Relaxed structures: P4/mmm MnIr(101) on Pmmn Cu3Sn(100)

2 cells of MnIr(101) on 2 of Cu3Sn(100), with [1-1-1] along [010]; the film is strained by +4.9% and +0.5% in the plane and −2.9% along its normal. The learned potential PET-MAD placed the film on the substrate, for up to three pairs of terminations. DFT then relaxed up to 6 Å on each side of the interface, with the rest of the substrate held and the rest of the film rigid, and the same atoms of each slab alone.

The interface (36 Cu, 24 Ir, 24 Mn and 12 Sn atoms), relaxed in r2SCAN+rVV10:
96
Lattice="0 5.4595 0 -9.5132 0 0 0 0 38.4" pbc="T T F"
Sn -5.522 2.734 7.38
Sn -0.765 2.734 7.38
Cu -5.692 0.003 7.718
Cu -0.935 0.003 7.718
Cu -7.885 1.413 7.716
Cu -3.128 1.413 7.716
Cu -7.886 4.05 7.717
Cu -3.13 4.05 7.717
Sn -8.734 0.002 9.781
Sn -3.977 0.002 9.781
Cu -6.36 1.422 9.771
Cu -1.603 1.422 9.771
Cu -8.645 2.732 9.787
Cu -3.889 2.732 9.787
Cu -6.358 4.039 9.77
Cu -1.602 4.039 9.77
Cu -5.715 0 11.887
Cu -0.958 0 11.887
Cu -7.873 1.387 11.903
Cu -3.116 1.387 11.903
Sn -5.506 2.73 11.942
Sn -0.75 2.73 11.942
Cu -7.874 4.073 11.902
Cu -3.118 4.073 11.902
Cu -6.403 1.331 14.044
Cu -8.552 2.731 14.049
Cu -1.649 4.128 14.043
Sn -8.779 5.458 14.037
Sn -4.021 5.458 14.034
Cu -1.65 1.332 14.05
Cu -3.8 2.727 14.056
Cu -6.399 4.118 14.053
Cu -0.984 0 16.193
Cu -7.872 1.397 16.169
Cu -3.129 1.373 16.194
Sn -5.515 2.724 16.194
Sn -0.76 2.727 16.178
Cu -7.869 4.067 16.181
Cu -3.123 4.062 16.177
Cu -5.718 5.457 16.187
Sn -8.765 0.009 18.258
Cu -3.878 2.685 18.341
Cu -6.411 4.051 18.344
Sn -4.008 5.42 18.298
Cu -6.399 1.414 18.351
Cu -1.632 1.387 18.352
Cu -8.664 2.748 18.366
Cu -1.609 4.033 18.354
Ir -7.969 1.324 20.505
Mn -5.567 2.716 20.503
Ir -0.81 2.692 20.492
Ir -3.182 4.046 20.502
Ir -5.605 5.438 20.486
Mn -0.854 5.423 20.55
Mn -3.166 1.374 20.559
Mn -7.939 4.039 20.558
Mn -6.425 1.253 22.636
Mn -8.804 2.616 22.642
Mn -1.662 3.973 22.639
Mn -4.043 5.338 22.627
Ir -1.659 1.258 22.669
Ir -4.053 2.617 22.664
Ir -6.414 3.986 22.661
Ir -8.801 5.35 22.662
Ir -4.893 1.156 24.807
Mn -0.133 1.159 24.811
Ir -7.27 2.521 24.809
Mn -2.519 2.528 24.806
Mn -4.89 3.888 24.809
Ir -0.134 3.889 24.811
Mn -7.269 5.245 24.807
Ir -2.513 5.256 24.806
Ir -8.125 1.054 26.96
Mn -3.369 1.054 26.96
Mn -5.747 2.419 26.96
Ir -0.99 2.419 26.96
Mn -8.125 3.784 26.96
Ir -3.369 3.784 26.96
Ir -5.747 5.149 26.96
Mn -0.99 5.149 26.96
Mn -6.615 0.924 29.07
Ir -1.859 0.924 29.07
Mn -8.993 2.289 29.07
Ir -4.237 2.289 29.07
Ir -6.615 3.654 29.07
Mn -1.859 3.654 29.07
Ir -8.993 5.019 29.07
Mn -4.237 5.019 29.07
Ir -5.105 0.794 31.179
Mn -0.348 0.794 31.179
Ir -7.483 2.159 31.179
Mn -2.727 2.159 31.179
Mn -5.105 3.524 31.179
Ir -0.348 3.524 31.179
Mn -7.483 4.889 31.179
Ir -2.727 4.889 31.179

The strained slab of P4/mmm MnIr(101) alone (24 Ir and 24 Mn atoms), relaxed in r2SCAN+rVV10:
48
Lattice="0 5.4595 0 -9.5132 0 0 0 0 24" pbc="T T F"
Mn -3.214 1.293 6.564
Mn -5.593 2.658 6.563
Mn -7.971 4.023 6.564
Mn -0.836 5.388 6.563
Ir -7.971 1.302 6.676
Ir -0.836 2.667 6.676
Ir -3.214 4.031 6.676
Ir -5.593 5.396 6.676
Mn -6.434 1.221 8.752
Ir -1.685 1.211 8.767
Mn -8.812 2.586 8.752
Ir -4.063 2.575 8.767
Ir -6.442 3.94 8.767
Mn -1.678 3.951 8.752
Ir -8.82 5.305 8.767
Mn -4.056 5.316 8.752
Ir -4.924 1.095 10.905
Mn -0.17 1.092 10.905
Ir -7.302 2.46 10.905
Mn -2.549 2.457 10.905
Mn -4.927 3.822 10.905
Ir -0.167 3.825 10.905
Mn -7.305 5.187 10.905
Ir -2.546 5.19 10.905
Ir -8.169 0.974 13.055
Mn -3.412 0.974 13.055
Mn -5.791 2.339 13.055
Ir -1.034 2.339 13.055
Mn -8.169 3.703 13.055
Ir -3.412 3.703 13.055
Ir -5.791 5.068 13.055
Mn -1.034 5.068 13.055
Mn -6.659 0.844 15.165
Ir -1.902 0.844 15.165
Mn -9.037 2.209 15.165
Ir -4.28 2.209 15.165
Ir -6.659 3.574 15.165
Mn -1.902 3.574 15.165
Ir -9.037 4.938 15.165
Mn -4.28 4.938 15.165
Ir -5.149 0.714 17.275
Mn -0.392 0.714 17.275
Ir -7.527 2.079 17.275
Mn -2.77 2.079 17.275
Mn -5.149 3.444 17.275
Ir -0.392 3.444 17.275
Mn -7.527 4.809 17.275
Ir -2.77 4.809 17.275
